Relaxed structures from a DFT study of a vacancy of Si next to interstitial F in Si (Fd-3m)

They can include metastable forms and reference structures, such as a clean host or a free molecule. Learned potentials proposed many of the starting structures, and made any amorphous part.

A periodic cell (FSi215, net moment 1 μB), relaxed in HSE06:
216
Lattice="16.3327 0 0 0 0 16.3327 0 -16.3327 0" pbc="T T T"
Si 11.581 -15.653 0.682
Si 0.682 -15.649 0.68
Si 6.148 -15.629 0.7
Si 3.41 -12.893 0.693
Si 8.854 -12.923 0.685
Si 14.296 -12.936 0.678
Si 0.678 -10.23 0.676
Si 6.124 -10.196 0.682
Si 11.569 -10.208 0.681
Si 3.401 -7.49 0.679
Si 8.841 -7.481 0.678
Si 14.282 -7.495 0.679
Si 0.678 -4.766 0.681
Si 6.128 -4.762 0.679
Si 11.547 -4.766 0.676
Si 3.411 -2.033 0.687
Si 8.884 -2.034 0.693
Si 14.287 -2.043 0.679
Si 4.773 -14.262 2.042
Si 10.216 -14.291 2.042
Si 15.654 -14.295 2.046
Si 7.486 -11.56 2.042
Si 12.931 -11.575 2.038
Si 15.644 -8.87 2.027
Si 4.761 -8.842 2.048
Si 10.202 -8.846 2.038
Si 2.039 -6.13 2.036
Si 7.482 -6.122 2.046
Si 12.907 -6.133 2.027
Si 4.772 -3.4 2.039
Si 15.647 -3.405 2.036
Si 2.045 -0.673 2.039
Si 7.515 -0.671 2.042
Si 12.935 -0.684 2.048
Si 2.04 -11.562 2.065
Si 10.215 -3.404 2.064
Si 14.296 -15.657 3.409
Si 3.409 -15.632 3.385
Si 8.864 -15.647 3.416
Si 0.684 -12.943 3.415
Si 6.13 -12.913 3.416
Si 11.574 -12.933 3.406
Si 3.4 -10.196 3.418
Si 8.844 -10.203 3.406
Si 14.288 -10.221 3.406
Si 0.674 -7.507 3.377
Si 6.12 -7.481 3.409
Si 11.556 -7.489 3.406
Si 3.402 -4.764 3.39
Si 8.834 -4.76 3.415
Si 14.269 -4.77 3.377
Si 0.681 -2.042 3.39
Si 6.145 -2.035 3.385
Si 11.58 -2.044 3.418
Si 15.618 -6.159 4.706
Si 2.04 -3.405 4.744
Si 4.79 -0.654 4.717
Si 2.05 -14.305 4.777
Si 7.495 -14.282 4.769
Si 12.935 -14.297 4.769
Si 4.762 -11.557 4.779
Si 10.207 -11.57 4.762
Si 15.651 -11.583 4.771
Si 12.918 -8.859 4.761
Si 2.029 -8.839 4.771
Si 7.479 -8.842 4.769
Si 4.754 -6.116 4.765
Si 10.194 -6.126 4.771
Si 7.472 -3.395 4.777
Si 12.938 -3.415 4.771
Si 10.22 -0.682 4.779
Si 15.661 -0.69 4.765
Si 0.641 -4.804 6.039
Si 0.695 -15.683 6.139
Si 11.588 -15.66 6.142
Si 6.13 -15.647 6.119
Si 14.298 -12.951 6.139
Si 3.405 -12.931 6.132
Si 8.853 -12.924 6.134
Si 0.676 -10.215 6.126
Si 6.117 -10.189 6.142
Si 11.561 -10.216 6.131
Si 3.389 -7.467 6.127
Si 8.826 -7.479 6.139
Si 14.28 -7.497 6.113
Si 11.562 -4.768 6.126
Si 6.094 -4.749 6.139
Si 14.31 -2.056 6.127
Si 3.432 -2.012 6.052
Si 8.846 -2.04 6.132
Si 1.984 -6.103 7.449
Si 15.674 -3.461 7.448
Si 4.764 -14.299 7.488
Si 10.215 -14.297 7.49
Si 15.671 -14.322 7.496
Si 2.041 -11.57 7.49
Si 7.48 -11.562 7.49
Si 12.929 -11.584 7.487
Si 15.639 -8.857 7.478
Si 4.746 -8.816 7.497
Si 10.193 -8.848 7.487
Si 7.455 -6.106 7.496
Si 12.92 -6.138 7.478
Si 4.706 -3.367 7.474
Si 10.207 -3.403 7.49
Si 2.077 -0.738 7.474
Si 7.478 -0.68 7.488
Si 12.961 -0.699 7.497
Si 3.404 -15.67 8.844
Si 8.847 -15.654 8.849
Si 0.687 -12.941 8.85
Si 6.123 -12.93 8.849
Si 3.395 -10.198 8.849
Si 14.284 -10.218 8.846
Si 0.664 -7.489 8.829
Si 11.559 -7.493 8.846
Si 8.836 -4.757 8.85
Si 14.288 -4.78 8.829
Si 3.07 -4.489 8.762
Si 0.955 -2.375 8.762
Si 6.107 -2.041 8.844
Si 11.579 -2.049 8.849
Si 14.407 -15.766 8.867
Si 11.594 -12.961 8.855
Si 8.816 -10.183 8.855
Si 6.011 -7.37 8.867
Si 12.993 -14.353 10.197
Si 2.053 -14.303 10.207
Si 7.496 -14.281 10.212
Si 4.762 -11.561 10.205
Si 10.204 -11.573 10.201
Si 15.654 -11.576 10.204
Si 12.909 -8.868 10.206
Si 2.03 -8.833 10.201
Si 7.424 -8.784 10.197
Si 15.612 -6.166 10.192
Si 10.201 -6.123 10.204
Si 4.552 -5.918 10.166
Si 7.474 -3.391 10.207
Si 12.944 -3.415 10.201
Si 15.859 -0.892 10.166
Si 4.793 -0.651 10.224
Si 10.216 -0.682 10.205
F 2.544 -2.895 11.008
Si 3.377 -7.44 11.545
Si 14.337 -2.067 11.545
Si 0.714 -15.7 11.551
Si 11.588 -15.661 11.563
Si 6.147 -15.629 11.589
Si 3.407 -12.928 11.566
Si 8.853 -12.924 11.572
Si 14.302 -12.947 11.563
Si 0.677 -10.206 11.562
Si 6.116 -10.189 11.563
Si 11.556 -10.221 11.569
Si 8.83 -7.475 11.563
Si 14.265 -7.512 11.567
Si 0.564 -4.881 11.635
Si 11.571 -4.767 11.562
Si 6.076 -4.731 11.551
Si 8.848 -2.037 11.566
Si 3.556 -1.887 11.793
Si 4.776 -14.268 12.941
Si 10.227 -14.287 12.923
Si 15.667 -14.324 12.903
Si 2.042 -11.566 12.921
Si 12.935 -11.578 12.921
Si 7.49 -11.55 12.923
Si 4.75 -8.815 12.903
Si 10.198 -8.842 12.921
Si 15.652 -8.847 12.928
Si 2.032 -6.126 12.948
Si 7.453 -6.11 12.903
Si 12.93 -6.125 12.928
Si 10.211 -3.402 12.921
Si 15.652 -3.413 12.947
Si 7.509 -0.668 12.941
Si 12.962 -0.694 12.903
Si 4.845 -3.378 13.031
Si 2.066 -0.598 13.032
Si 14.3 -15.661 14.281
Si 8.87 -15.64 14.294
Si 0.686 -12.944 14.271
Si 6.137 -12.907 14.294
Si 11.578 -12.929 14.292
Si 3.399 -10.19 14.273
Si 8.848 -10.199 14.292
Si 14.292 -10.214 14.284
Si 0.676 -7.493 14.306
Si 6.116 -7.477 14.281
Si 11.563 -7.485 14.284
Si 3.402 -4.751 14.301
Si 8.833 -4.758 14.271
Si 14.284 -4.768 14.306
Si 0.693 -2.042 14.301
Si 11.587 -2.045 14.272
Si 3.438 -15.589 14.359
Si 6.187 -2.007 14.359
Si 12.94 -14.297 15.647
Si 10.211 -11.566 15.65
Si 15.653 -11.585 15.637
Si 4.764 -11.544 15.643
Si 12.925 -8.851 15.643
Si 7.48 -8.837 15.647
Si 10.191 -6.123 15.636
Si 10.233 -0.68 15.643
Si 2.044 -14.254 15.685
Si 7.499 -14.278 15.65
Si 2.038 -8.858 15.659
Si 4.76 -6.124 15.652
Si 15.647 -6.13 15.658
Si 2.046 -3.398 15.667
Si 7.523 -3.4 15.685
Si 12.919 -3.407 15.659
Si 4.786 -0.658 15.687
Si 15.653 -0.684 15.652

A periodic cell (FSi215, charge -1, net moment 2 μB), relaxed in HSE06:
216
Lattice="16.3327 0 0 0 0 16.3327 0 -16.3327 0" pbc="T T T"
Si 0.681 -15.652 0.682
Si 11.57 -15.656 0.675
Si 6.138 -15.649 0.694
Si 3.411 -12.922 0.696
Si 8.855 -12.93 0.684
Si 14.291 -12.937 0.676
Si 0.684 -10.194 0.695
Si 6.128 -10.204 0.684
Si 11.572 -10.211 0.678
Si 3.403 -7.478 0.684
Si 8.849 -7.484 0.678
Si 14.292 -7.486 0.671
Si 0.677 -4.763 0.675
Si 6.122 -4.761 0.678
Si 11.572 -4.761 0.669
Si 3.395 -2.042 0.676
Si 8.846 -2.041 0.671
Si 14.291 -2.041 0.674
Si 10.213 -14.296 2.043
Si 15.65 -14.294 2.044
Si 7.488 -11.571 2.044
Si 12.93 -11.577 2.039
Si 10.208 -8.85 2.038
Si 4.762 -8.845 2.044
Si 15.648 -8.843 2.045
Si 2.037 -6.12 2.043
Si 7.483 -6.125 2.038
Si 12.927 -6.128 2.031
Si 4.756 -3.403 2.039
Si 10.204 -3.405 2.031
Si 15.65 -3.403 2.039
Si 2.039 -0.682 2.044
Si 7.489 -0.685 2.045
Si 12.93 -0.683 2.039
Si 4.768 -14.292 2.052
Si 2.04 -11.565 2.052
Si 3.4 -15.654 3.408
Si 8.844 -15.655 3.4
Si 14.29 -15.658 3.405
Si 0.679 -12.933 3.408
Si 6.128 -12.93 3.41
Si 11.575 -12.937 3.408
Si 3.403 -10.205 3.41
Si 8.849 -10.211 3.404
Si 14.292 -10.217 3.402
Si 0.678 -7.488 3.4
Si 6.122 -7.484 3.404
Si 11.569 -7.49 3.399
Si 3.395 -4.758 3.408
Si 8.843 -4.764 3.399
Si 14.287 -4.77 3.394
Si 0.675 -2.042 3.405
Si 6.116 -2.041 3.402
Si 11.562 -2.046 3.394
Si 2.031 -14.302 4.772
Si 7.488 -14.296 4.769
Si 12.934 -14.299 4.774
Si 4.761 -11.572 4.769
Si 10.209 -11.576 4.765
Si 15.646 -11.58 4.772
Si 7.483 -8.85 4.763
Si 12.927 -8.857 4.76
Si 2.037 -8.845 4.769
Si 4.757 -6.124 4.765
Si 10.203 -6.13 4.758
Si 15.647 -6.134 4.754
Si 2.034 -3.399 4.774
Si 7.476 -3.405 4.76
Si 12.922 -3.411 4.751
Si 4.752 -0.687 4.772
Si 10.198 -0.685 4.754
Si 15.646 -0.687 4.772
Si 0.673 -15.66 6.141
Si 6.12 -15.656 6.126
Si 11.56 -15.668 6.116
Si 14.305 -12.955 6.148
Si 3.396 -12.937 6.127
Si 8.852 -12.937 6.131
Si 0.677 -10.213 6.126
Si 6.122 -10.211 6.128
Si 11.572 -10.22 6.128
Si 3.395 -7.48 6.131
Si 8.843 -7.49 6.124
Si 14.287 -7.495 6.118
Si 0.665 -4.772 6.116
Si 6.113 -4.761 6.128
Si 11.563 -4.77 6.118
Si 14.276 -2.058 6.117
Si 3.377 -2.028 6.148
Si 8.838 -2.046 6.118
Si 15.623 -14.353 7.529
Si 4.751 -14.303 7.49
Si 10.219 -14.299 7.489
Si 2.03 -11.582 7.49
Si 7.484 -11.577 7.486
Si 12.934 -11.585 7.49
Si 10.204 -8.857 7.483
Si 4.756 -8.849 7.486
Si 15.65 -8.85 7.486
Si 2.034 -6.114 7.489
Si 7.476 -6.128 7.483
Si 12.922 -6.137 7.478
Si 4.747 -3.399 7.49
Si 10.196 -3.411 7.478
Si 15.641 -3.417 7.472
Si 1.979 -0.711 7.53
Si 7.483 -0.683 7.486
Si 12.916 -0.693 7.471
Si 8.85 -15.658 8.846
Si 6.12 -12.937 8.846
Si 3.395 -10.213 8.846
Si 8.846 -10.217 8.848
Si 14.291 -10.214 8.847
Si 0.675 -7.483 8.846
Si 6.116 -7.486 8.848
Si 11.562 -7.495 8.842
Si 8.838 -4.77 8.842
Si 14.276 -4.772 8.831
Si 11.561 -2.057 8.831
Si 6.118 -2.041 8.847
Si 14.308 -15.786 8.863
Si 3.383 -15.665 8.85
Si 11.592 -12.955 8.861
Si 0.668 -12.949 8.85
Si 3.377 -4.74 8.861
Si 0.543 -2.023 8.867
Si 12.974 -14.353 10.179
Si 7.488 -14.294 10.206
Si 2.107 -14.226 10.219
Si 10.216 -11.58 10.202
Si 15.655 -11.574 10.211
Si 4.787 -11.546 10.207
Si 2.039 -8.844 10.206
Si 7.489 -8.844 10.203
Si 12.93 -8.85 10.205
Si 4.752 -6.116 10.202
Si 10.198 -6.134 10.203
Si 15.646 -6.117 10.202
Si 1.979 -3.359 10.178
Si 7.483 -3.403 10.205
Si 12.916 -3.417 10.196
Si 4.759 -0.678 10.211
Si 10.216 -0.687 10.202
F 16.254 -0.07 10.813
Si 14.31 -2.024 11.433
Si 6.127 -15.652 11.569
Si 11.585 -15.66 11.561
Si 3.448 -12.885 11.589
Si 8.852 -12.933 11.567
Si 14.295 -12.949 11.556
Si 0.681 -10.206 11.569
Si 6.139 -10.194 11.572
Si 11.57 -10.213 11.565
Si 3.4 -7.48 11.567
Si 8.844 -7.488 11.566
Si 14.29 -7.483 11.563
Si 6.12 -4.763 11.565
Si 11.56 -4.773 11.553
Si 0.673 -4.748 11.561
Si 3.383 -2.038 11.556
Si 8.85 -2.042 11.563
Si 0.858 -15.473 11.747
Si 4.784 -14.281 12.94
Si 10.216 -14.302 12.92
Si 7.497 -11.565 12.929
Si 12.934 -11.582 12.918
Si 2.052 -11.548 12.94
Si 4.768 -8.836 12.929
Si 10.213 -8.845 12.926
Si 15.65 -8.844 12.928
Si 2.031 -6.117 12.92
Si 7.488 -6.12 12.925
Si 12.934 -6.114 12.922
Si 4.751 -3.399 12.918
Si 10.219 -3.399 12.922
Si 15.623 -3.359 12.868
Si 7.488 -0.682 12.928
Si 12.975 -0.71 12.867
Si 15.664 -14.225 12.996
Si 2.106 -0.67 12.994
Si 8.852 -15.654 14.288
Si 14.295 -15.665 14.271
Si 3.447 -15.632 14.335
Si 0.701 -12.885 14.336
Si 6.141 -12.922 14.3
Si 11.571 -12.937 14.284
Si 3.411 -10.192 14.3
Si 8.855 -10.205 14.291
Si 14.291 -10.213 14.284
Si 0.679 -7.48 14.288
Si 6.128 -7.478 14.291
Si 11.575 -7.481 14.284
Si 3.396 -4.762 14.284
Si 8.852 -4.758 14.284
Si 14.305 -4.741 14.266
Si 0.668 -2.038 14.271
Si 6.12 -2.042 14.284
Si 11.593 -2.028 14.266
Si 12.934 -14.303 15.639
Si 10.214 -11.572 15.649
Si 12.93 -8.849 15.645
Si 4.761 -6.119 15.649
Si 10.209 -6.124 15.645
Si 15.646 -6.116 15.641
Si 2.03 -3.399 15.639
Si 7.484 -3.403 15.645
Si 12.934 -3.399 15.636
Si 10.217 -0.687 15.641
Si 15.655 -0.678 15.647
Si 2.052 -14.281 15.673
Si 7.496 -14.292 15.656
Si 4.768 -11.565 15.657
Si 15.651 -11.545 15.676
Si 2.04 -8.836 15.656
Si 7.488 -8.845 15.65
Si 4.787 -0.681 15.675

A periodic cell (FSi215, charge +1), relaxed in HSE06:
216
Lattice="16.3327 0 0 0 0 16.3327 0 -16.3327 0" pbc="T T T"
Si 0.683 -15.653 0.679
Si 6.135 -15.642 0.697
Si 11.576 -15.649 0.686
Si 3.408 -12.918 0.693
Si 8.853 -12.924 0.687
Si 14.295 -12.93 0.681
Si 0.681 -10.205 0.672
Si 6.128 -10.201 0.686
Si 11.571 -10.206 0.681
Si 3.403 -7.483 0.678
Si 8.847 -7.482 0.681
Si 14.293 -7.484 0.672
Si 0.683 -4.762 0.679
Si 6.124 -4.761 0.679
Si 11.572 -4.763 0.672
Si 3.408 -2.037 0.685
Si 8.859 -2.036 0.693
Si 14.294 -2.041 0.678
Si 10.211 -14.29 2.046
Si 15.654 -14.295 2.041
Si 2.04 -11.564 2.047
Si 7.487 -11.566 2.046
Si 12.93 -11.571 2.04
Si 15.65 -8.851 2.032
Si 4.762 -8.842 2.044
Si 10.206 -8.847 2.04
Si 2.04 -6.126 2.038
Si 7.482 -6.123 2.041
Si 12.926 -6.127 2.032
Si 4.766 -3.401 2.043
Si 10.212 -3.404 2.047
Si 15.651 -3.404 2.038
Si 2.043 -0.679 2.043
Si 12.935 -0.682 2.044
Si 4.767 -14.284 2.051
Si 7.493 -0.678 2.051
Si 3.404 -15.651 3.404
Si 14.295 -15.655 3.406
Si 8.852 -15.649 3.411
Si 0.681 -12.939 3.406
Si 6.128 -12.925 3.41
Si 11.571 -12.93 3.406
Si 3.404 -10.207 3.404
Si 8.847 -10.206 3.406
Si 14.291 -10.212 3.399
Si 0.678 -7.493 3.391
Si 6.122 -7.482 3.406
Si 11.565 -7.486 3.399
Si 3.401 -4.764 3.398
Si 8.838 -4.763 3.406
Si 14.284 -4.767 3.391
Si 0.68 -2.043 3.398
Si 6.126 -2.041 3.404
Si 11.57 -2.04 3.404
Si 15.636 -6.141 4.742
Si 2.045 -14.302 4.775
Si 7.487 -14.29 4.769
Si 12.932 -14.296 4.766
Si 4.762 -11.567 4.769
Si 10.206 -11.571 4.765
Si 15.65 -11.579 4.76
Si 2.032 -8.854 4.757
Si 12.923 -8.854 4.757
Si 7.481 -8.845 4.766
Si 4.756 -6.12 4.767
Si 10.198 -6.127 4.76
Si 2.038 -3.406 4.755
Si 7.475 -3.4 4.775
Si 12.923 -3.412 4.757
Si 4.767 -0.677 4.761
Si 10.21 -0.682 4.769
Si 15.657 -0.688 4.767
Si 0.681 -15.673 6.143
Si 6.124 -15.653 6.127
Si 11.572 -15.655 6.129
Si 3.403 -12.933 6.128
Si 8.847 -12.93 6.129
Si 14.293 -12.939 6.127
Si 0.678 -10.22 6.118
Si 6.122 -10.205 6.129
Si 11.565 -10.212 6.125
Si 3.403 -7.498 6.113
Si 8.838 -7.484 6.127
Si 14.283 -7.495 6.117
Si 0.665 -4.779 6.089
Si 6.104 -4.764 6.144
Si 11.557 -4.767 6.118
Si 3.401 -2.043 6.112
Si 8.844 -2.041 6.128
Si 14.279 -2.041 6.113
Si 4.762 -14.295 7.488
Si 10.207 -14.295 7.488
Si 15.659 -14.3 7.493
Si 2.04 -11.573 7.485
Si 7.482 -11.57 7.488
Si 12.926 -11.579 7.484
Si 10.198 -8.851 7.484
Si 15.636 -8.869 7.47
Si 4.756 -8.844 7.491
Si 1.992 -6.155 7.457
Si 7.477 -6.118 7.493
Si 12.908 -6.141 7.47
Si 15.622 -3.453 7.456
Si 4.729 -3.38 7.514
Si 10.204 -3.404 7.485
Si 2.065 -0.715 7.513
Si 7.482 -0.682 7.488
Si 12.933 -0.688 7.491
Si 14.309 -15.673 8.847
Si 0.683 -12.932 8.849
Si 11.572 -12.939 8.848
Si 3.401 -10.214 8.847
Si 8.838 -10.205 8.848
Si 14.284 -10.22 8.845
Si 0.665 -7.523 8.832
Si 6.104 -7.468 8.847
Si 11.557 -7.493 8.845
Si 3.381 -4.842 8.77
Si 8.845 -4.762 8.849
Si 14.255 -4.779 8.832
Si 0.601 -2.061 8.768
Si 11.563 -2.043 8.847
Si 3.408 -15.652 8.863
Si 8.845 -15.654 8.85
Si 6.124 -12.932 8.85
Si 6.125 -2.036 8.863
Si 2.046 -14.286 10.213
Si 7.504 -14.273 10.211
Si 12.941 -14.302 10.211
Si 4.766 -11.569 10.21
Si 10.213 -11.564 10.207
Si 15.651 -11.573 10.207
Si 2.038 -8.856 10.205
Si 12.923 -8.854 10.199
Si 7.475 -8.836 10.211
Si 15.623 -6.155 10.158
Si 4.729 -6.098 10.231
Si 10.204 -6.126 10.207
Si 7.491 -3.398 10.213
Si 12.921 -3.406 10.205
Si 10.208 -0.679 10.21
Si 15.679 -0.715 10.231
Si 4.815 -0.63 10.224
F 2.581 -2.859 10.748
Si 0.602 -4.843 11.549
Si 0.696 -15.652 11.575
Si 11.57 -15.651 11.57
Si 6.161 -15.616 11.594
Si 3.408 -12.926 11.575
Si 8.859 -12.918 11.575
Si 14.294 -12.933 11.57
Si 0.68 -10.214 11.568
Si 6.126 -10.207 11.57
Si 11.57 -10.207 11.571
Si 3.401 -7.5 11.568
Si 8.844 -7.483 11.57
Si 14.279 -7.498 11.57
Si 11.563 -4.764 11.568
Si 6.125 -4.748 11.575
Si 8.851 -2.037 11.575
Si 14.278 -2.043 11.568
Si 3.53 -1.913 11.697
Si 4.776 -14.271 12.943
Si 10.217 -14.284 12.933
Si 15.653 -14.295 12.929
Si 2.043 -11.568 12.932
Si 7.493 -11.56 12.933
Si 12.934 -11.567 12.929
Si 4.767 -8.85 12.934
Si 10.21 -8.842 12.929
Si 15.657 -8.844 12.923
Si 2.064 -6.098 12.897
Si 7.482 -6.124 12.929
Si 12.933 -6.12 12.923
Si 10.208 -3.401 12.932
Si 15.68 -3.38 12.896
Si 7.506 -0.668 12.943
Si 12.927 -0.677 12.934
Si 4.814 -3.387 12.981
Si 2.057 -0.63 12.982
Si 14.293 -15.653 14.291
Si 3.427 -15.616 14.328
Si 8.862 -15.642 14.302
Si 0.684 -12.932 14.29
Si 6.135 -12.915 14.302
Si 11.576 -12.925 14.295
Si 3.403 -10.207 14.292
Si 8.852 -10.201 14.295
Si 14.295 -10.205 14.289
Si 0.68 -7.468 14.271
Si 6.124 -7.484 14.291
Si 11.572 -7.482 14.289
Si 8.845 -4.761 14.29
Si 14.309 -4.764 14.271
Si 3.408 -4.748 14.292
Si 0.696 -2.036 14.292
Si 6.16 -2.017 14.327
Si 11.57 -2.041 14.292
Si 15.654 -11.57 15.649
Si 2.045 -8.836 15.641
Si 12.932 -8.845 15.648
Si 4.762 -6.124 15.649
Si 10.207 -6.123 15.648
Si 15.659 -6.118 15.644
Si 12.941 -3.4 15.641
Si 15.653 -0.682 15.649
Si 2.044 -14.273 15.671
Si 7.493 -14.284 15.66
Si 12.935 -14.29 15.654
Si 4.767 -11.56 15.66
Si 10.211 -11.566 15.654
Si 7.487 -8.842 15.654
Si 2.046 -3.398 15.658
Si 7.504 -3.4 15.671
Si 4.776 -0.668 15.673
Si 10.217 -0.678 15.66

A periodic cell (FSi215, charge -1, net moment 2 μB), relaxed in HSE06:
216
Lattice="16.3327 0 0 0 0 16.3327 0 -16.3327 0" pbc="T T T"
Si 0.68 -15.659 0.677
Si 11.577 -15.652 0.685
Si 6.134 -15.643 0.697
Si 3.406 -12.916 0.695
Si 8.851 -12.926 0.685
Si 14.295 -12.932 0.679
Si 0.682 -10.208 0.672
Si 6.125 -10.2 0.685
Si 11.571 -10.206 0.679
Si 3.4 -7.484 0.676
Si 8.845 -7.482 0.679
Si 14.294 -7.483 0.67
Si 0.681 -4.763 0.675
Si 6.118 -4.764 0.677
Si 11.569 -4.763 0.672
Si 3.403 -2.041 0.684
Si 8.861 -2.038 0.695
Si 14.292 -2.045 0.676
Si 10.21 -14.292 2.044
Si 15.653 -14.298 2.04
Si 2.037 -11.565 2.046
Si 7.484 -11.567 2.044
Si 12.93 -11.572 2.039
Si 15.65 -8.85 2.032
Si 4.76 -8.842 2.044
Si 10.205 -8.847 2.039
Si 2.04 -6.124 2.04
Si 7.479 -6.124 2.04
Si 12.927 -6.127 2.032
Si 4.762 -3.404 2.045
Si 10.212 -3.407 2.046
Si 15.652 -3.405 2.04
Si 2.04 -0.683 2.045
Si 12.935 -0.685 2.044
Si 4.763 -14.287 2.053
Si 7.49 -0.681 2.053
Si 3.401 -15.655 3.409
Si 8.851 -15.652 3.411
Si 14.297 -15.659 3.409
Si 0.682 -12.939 3.403
Si 6.125 -12.926 3.411
Si 11.571 -12.932 3.405
Si 3.4 -10.21 3.401
Si 8.845 -10.206 3.405
Si 14.291 -10.212 3.4
Si 0.677 -7.492 3.395
Si 6.118 -7.48 3.409
Si 11.565 -7.486 3.4
Si 3.398 -4.764 3.406
Si 8.838 -4.763 3.403
Si 14.285 -4.768 3.395
Si 0.68 -2.047 3.406
Si 6.122 -2.043 3.409
Si 11.567 -2.044 3.401
Si 2.036 -14.302 4.773
Si 7.483 -14.294 4.77
Si 12.932 -14.297 4.766
Si 4.76 -11.567 4.77
Si 10.205 -11.572 4.764
Si 15.65 -11.579 4.761
Si 2.037 -8.856 4.755
Si 12.925 -8.852 4.759
Si 7.479 -8.845 4.766
Si 4.756 -6.121 4.775
Si 10.198 -6.127 4.761
Si 15.645 -6.132 4.752
Si 2.036 -3.408 4.773
Si 7.475 -3.408 4.773
Si 12.921 -3.407 4.755
Si 4.754 -0.69 4.773
Si 10.21 -0.685 4.77
Si 15.656 -0.688 4.775
Si 0.695 -15.677 6.149
Si 6.118 -15.659 6.128
Si 11.575 -15.659 6.132
Si 3.4 -12.935 6.127
Si 8.845 -12.932 6.129
Si 14.294 -12.941 6.129
Si 0.677 -10.216 6.119
Si 6.118 -10.202 6.132
Si 11.565 -10.212 6.125
Si 3.387 -7.494 6.117
Si 8.836 -7.483 6.129
Si 14.285 -7.492 6.119
Si 0.665 -4.779 6.118
Si 11.561 -4.768 6.119
Si 6.1 -4.749 6.149
Si 14.283 -2.057 6.117
Si 3.395 -2.049 6.141
Si 8.842 -2.045 6.127
Si 4.752 -14.304 7.491
Si 10.206 -14.298 7.487
Si 15.657 -14.307 7.491
Si 2.04 -11.572 7.487
Si 7.479 -11.571 7.487
Si 12.927 -11.579 7.484
Si 10.198 -8.85 7.484
Si 15.645 -8.859 7.479
Si 4.756 -8.836 7.49
Si 2.031 -6.138 7.473
Si 7.47 -6.12 7.491
Si 12.918 -6.132 7.479
Si 4.702 -3.432 7.53
Si 10.205 -3.405 7.487
Si 15.639 -3.414 7.473
Si 2.012 -0.743 7.531
Si 7.473 -0.692 7.491
Si 12.941 -0.688 7.49
Si 8.842 -15.659 8.847
Si 0.681 -12.936 8.848
Si 6.118 -12.935 8.847
Si 11.569 -12.939 8.849
Si 3.398 -10.205 8.847
Si 8.838 -10.208 8.849
Si 14.285 -10.216 8.843
Si 0.665 -7.493 8.832
Si 11.561 -7.492 8.843
Si 8.841 -4.763 8.848
Si 14.284 -4.779 8.832
Si 11.572 -2.047 8.847
Si 3.39 -15.672 8.851
Si 14.315 -15.677 8.862
Si 6.1 -7.462 8.862
Si 3.267 -4.744 8.866
Si 0.701 -2.179 8.867
Si 6.106 -2.054 8.851
Si 2.045 -14.296 10.212
Si 7.509 -14.268 10.208
Si 12.939 -14.302 10.203
Si 4.762 -11.566 10.207
Si 10.211 -11.566 10.204
Si 15.652 -11.572 10.206
Si 12.921 -8.856 10.204
Si 2.036 -8.838 10.203
Si 7.475 -8.838 10.203
Si 4.702 -6.08 10.179
Si 10.205 -6.124 10.206
Si 15.638 -6.139 10.197
Si 7.481 -3.399 10.212
Si 12.938 -3.408 10.203
Si 10.211 -0.683 10.207
Si 15.697 -0.743 10.179
Si 4.829 -0.615 10.22
F 2.648 -2.799 10.819
Si 0.698 -4.746 11.435
Si 0.684 -15.672 11.557
Si 11.575 -15.655 11.568
Si 6.169 -15.607 11.59
Si 3.403 -12.928 11.57
Si 8.861 -12.916 11.573
Si 14.293 -12.935 11.566
Si 0.68 -10.205 11.564
Si 6.122 -10.202 11.568
Si 11.567 -10.21 11.567
Si 3.395 -7.469 11.562
Si 8.842 -7.484 11.566
Si 14.282 -7.494 11.554
Si 6.106 -4.76 11.557
Si 11.572 -4.764 11.564
Si 8.849 -2.041 11.57
Si 14.307 -2.049 11.562
Si 3.582 -1.863 11.749
Si 4.774 -14.27 12.941
Si 10.219 -14.287 12.93
Si 15.656 -14.304 12.919
Si 2.04 -11.566 12.928
Si 7.49 -11.558 12.93
Si 12.936 -11.567 12.926
Si 4.754 -8.838 12.921
Si 10.21 -8.841 12.926
Si 15.656 -8.836 12.923
Si 2.013 -6.08 12.869
Si 7.473 -6.121 12.919
Si 12.941 -6.121 12.923
Si 10.211 -3.404 12.929
Si 15.696 -3.431 12.869
Si 7.507 -0.67 12.941
Si 12.938 -0.69 12.921
Si 4.83 -3.391 12.997
Si 2.053 -0.615 12.996
Si 14.293 -15.659 14.285
Si 3.423 -15.607 14.337
Si 8.863 -15.643 14.301
Si 0.68 -12.934 14.285
Si 6.134 -12.914 14.3
Si 11.577 -12.926 14.292
Si 3.401 -10.202 14.289
Si 8.851 -10.2 14.292
Si 14.297 -10.202 14.285
Si 0.695 -7.462 14.267
Si 6.118 -7.484 14.285
Si 11.575 -7.48 14.285
Si 3.39 -4.76 14.273
Si 8.843 -4.764 14.285
Si 14.315 -4.749 14.267
Si 0.684 -2.054 14.273
Si 6.17 -2.021 14.337
Si 11.575 -2.043 14.289
Si 12.936 -14.294 15.65
Si 15.653 -11.571 15.646
Si 2.036 -8.838 15.642
Si 7.483 -8.841 15.65
Si 12.932 -8.845 15.646
Si 4.752 -6.121 15.64
Si 10.206 -6.124 15.646
Si 15.657 -6.12 15.637
Si 2.045 -3.399 15.648
Si 12.939 -3.408 15.642
Si 15.656 -0.692 15.64
Si 2.041 -14.267 15.676
Si 7.491 -14.286 15.657
Si 4.763 -11.558 15.657
Si 10.21 -11.567 15.651
Si 7.51 -3.403 15.677
Si 4.774 -0.67 15.674
Si 10.219 -0.681 15.657
